Relaxed point defects in RhPtGe4 (P4/mmm)

Each is one defect in a periodic cell, named by the atoms that it adds and removes. Nearby atoms may have rearranged, and its site needn't be the most stable one. Unless it was free, the lattice is the bulk crystal's, which may come from another functional.

One interstitial H atom (Ge32HPt8Rh8), relaxed in r2SCAN with the lattice free:
49
Lattice="-8.2125 0.1284 5.824 0.162 8.5721 6.241 -0.1182 8.2558 -5.8056" pbc="T T T"
Ge -4.209 6.307 -1.426
Ge -0.063 6.301 -1.345
Ge -2.041 8.304 -1.338
Ge -0.058 10.481 -1.189
Ge -2.034 12.499 -1.242
Rh -4.156 8.381 0.074
Rh 0.02 8.37 0.196
Rh 0.023 12.591 0.268
Ge -2.066 4.255 1.484
Ge -4.07 6.253 1.479
Ge -6.267 8.429 1.481
Ge -2.104 8.496 1.598
Ge -4.107 10.47 1.594
Ge -2.074 12.669 1.696
Ge -4.012 14.691 1.706
H -6.511 11.978 2.726
Pt -1.993 2.159 2.981
Pt -6.174 6.334 2.967
Pt -1.996 6.361 3.076
Pt -6.179 10.383 3.19
Pt -2.003 10.575 3.189
Pt -1.962 14.774 3.299
Ge -6.086 4.207 4.401
Ge -4.091 2.242 4.479
Ge -4.07 6.447 4.574
Ge -6.082 8.35 4.625
Ge 0.087 6.468 4.674
Ge -1.912 8.459 4.673
Ge -4.087 10.657 4.715
Ge 0.087 10.657 4.777
Ge -6.037 12.722 4.801
Ge -1.893 12.657 4.776
Ge -6.054 16.862 4.799
Rh -8.191 4.295 5.855
Rh -4.02 4.337 5.972
Rh -4.007 8.533 6.104
Rh -3.963 12.746 6.223
Ge -6.124 4.685 7.19
Ge -8.138 2.155 7.256
Ge -8.146 6.418 7.405
Ge -6.114 8.619 7.524
Ge -8.118 10.598 7.51
Ge -1.918 8.641 7.62
Ge -3.914 10.617 7.611
Ge -6.1 12.814 7.626
Ge -8.099 14.802 7.606
Pt -6.005 6.534 9.022
Pt -6.02 10.695 9.1
Rh -8.047 8.661 11.998
